Relaxed structures from a DFT study of the aqueous equilibrium [Ga(H2O)6]³⁺ + C2H3N ⇌ [Ga(C2H3N)(H2O)5]³⁺ + H2O; ligand, in any protonation state: acetonitrile

They can include metastable forms and fragments. Learned potentials proposed many of the starting structures.

A dissolved species (2 C, 1 Ga, 13 H, 1 N and 5 O atoms, charge +3, singlet), relaxed in B3LYP-D4 in a continuum of water:
22
pbc="F F F"
Ga -0.253 0.568 -0.342
C 1.435 -3.2 1.667
C 0.917 -2.021 1.021
N 0.5 -1.077 0.506
H 1.805 -2.926 2.667
H 0.628 -3.944 1.756
H 2.259 -3.61 1.063
O -1 2.213 -1.22
O -0.473 1.389 1.471
O 1.577 1.371 -0.47
O -2.101 -0.197 -0.261
O -0.045 -0.247 -2.155
H -0.504 3.044 -1.112
H -1.94 2.416 -1.065
H -0.767 0.818 2.204
H -1.012 2.2 1.514
H 1.852 1.697 -1.346
H 1.797 2.067 0.175
H -2.528 -0.414 -1.109
H -2.756 0.29 0.272
H 0.74 -0.8 -2.324
H -0.13 0.361 -2.911

A dissolved species (2 C, 1 Ga, 13 H, 1 N and 5 O atoms, charge +3, singlet), relaxed in B3LYP-D4 in a continuum of water:
22
pbc="F F F"
Ga 0.557 -0.37 0.239
C -3.177 1.921 -1.149
C -2.012 1.196 -0.707
N -1.079 0.617 -0.355
H -4.011 1.215 -1.281
H -2.948 2.415 -2.106
H -3.439 2.675 -0.391
O -0.473 -1.219 1.727
O 1.072 1.149 1.437
O 1.587 0.485 -1.251
O 0.074 -1.926 -0.924
O 2.189 -1.365 0.851
H 2.94 -0.833 1.17
H 0.054 -1.685 2.401
H 1.807 1.716 1.139
H -0.169 -2.753 -0.47
H 1.16 0.564 -2.124
H 1.244 0.929 2.371
H -1.123 -0.673 2.206
H 2.487 0.146 -1.409
H 2.551 -2.043 0.252
H 0.706 -2.162 -1.626

A dissolved species (2 C, 1 Ga, 13 H, 1 N and 5 O atoms, charge +3, singlet), relaxed in B3LYP-D4 in a continuum of water:
22
pbc="F F F"
Ga 0.567 -0.329 0.275
C -3.149 1.975 -1.133
C -1.991 1.247 -0.679
N -1.063 0.666 -0.317
H -3.728 1.337 -1.818
H -2.816 2.884 -1.657
H -3.765 2.249 -0.263
O -0.41 -1.077 1.849
O 1.12 1.219 1.413
O 1.597 0.46 -1.251
O 0.05 -1.911 -0.841
O 2.207 -1.308 0.898
H 2.988 -0.77 1.121
H 0.015 -1.826 2.306
H 1.909 1.712 1.125
H -0.146 -2.738 -0.364
H 1.135 0.618 -2.095
H 1.221 1.051 2.367
H -1.354 -1.3 1.758
H 2.444 0.031 -1.469
H 2.517 -2.05 0.348
H 0.651 -2.141 -1.573

A dissolved species (2 C, 1 Ga, 13 H, 1 N and 5 O atoms, charge +3, singlet), relaxed in B3LYP-D4 in a continuum of water:
22
pbc="F F F"
Ga -0.254 0.57 -0.336
C 1.442 -3.209 1.649
C 0.925 -2.024 1.013
N 0.507 -1.076 0.506
H 1.565 -3.011 2.726
H 0.731 -4.036 1.499
H 2.415 -3.463 1.202
O -1.029 2.203 -1.211
O -0.441 1.392 1.48
O 1.57 1.377 -0.487
O -2.1 -0.199 -0.215
O -0.065 -0.253 -2.147
H -0.514 3.028 -1.152
H -1.952 2.427 -0.991
H -0.837 0.849 2.186
H -0.879 2.262 1.517
H 1.836 1.707 -1.364
H 1.801 2.069 0.16
H -2.504 -0.503 -1.048
H -2.77 0.335 0.249
H 0.727 -0.793 -2.328
H -0.176 0.348 -2.906

A dissolved species with 12 outer waters (2 C, 1 Ga, 37 H, 1 N and 17 O atoms, charge +3, singlet), relaxed in B3LYP-D4 in a continuum of water:
58
pbc="F F F"
Ga 0.39 -0.227 -0.018
C 1.917 -4.114 2.03
C 1.471 -2.902 1.383
N 1.111 -1.937 0.865
H 1.185 -4.912 1.838
H 2.899 -4.402 1.624
H 1.998 -3.936 3.112
O -0.384 1.386 -0.939
O 0.006 0.433 1.794
O 2.203 0.607 0.102
O -1.387 -1.148 -0.203
O 0.936 -0.989 -1.796
H 0.268 2.089 -1.237
H -1.128 1.85 -0.455
H -0.682 -0.028 2.363
H -0.112 1.415 1.931
H 2.613 0.7 -0.799
H 2.2 1.532 0.488
H -1.627 -1.317 -1.156
H -2.165 -0.69 0.241
H 0.166 -1.226 -2.376
H 1.537 -0.365 -2.292
O -3.297 0.056 1.154
H -2.954 -0.209 2.044
H -4.208 -0.27 1.096
O -2.393 2.503 0.383
H -3.033 3.049 -0.098
H -2.875 1.694 0.688
O -1.844 -0.697 3.294
H -1.908 -0.331 4.189
H -1.683 -1.679 3.397
O 2.676 0.855 -2.526
H 2.329 1.771 -2.541
H 3.496 0.82 -3.078
O -1.32 -3.314 3.395
H -1.95 -3.839 3.912
H -1.46 -3.589 2.454
O 2.092 3.136 0.906
H 1.246 3.244 1.404
H 2.789 3.537 1.447
O -1.62 -3.842 0.732
H -2.513 -4.139 0.498
H -1.556 -2.931 0.378
O -1.485 -1.482 -2.838
H -1.752 -0.612 -3.232
H -1.846 -2.188 -3.395
O -1.798 1.112 -3.435
H -1.334 1.284 -2.589
H -2.676 1.507 -3.324
O 1.389 3.189 -1.735
H 1.756 3.412 -0.849
H 1.05 4.017 -2.11
O -0.368 3.052 2.086
H -0.604 3.38 2.968
H -1.191 3.077 1.542
O 4.949 0.616 -4.005
H 5.653 1.236 -3.755
H 4.826 0.759 -4.957
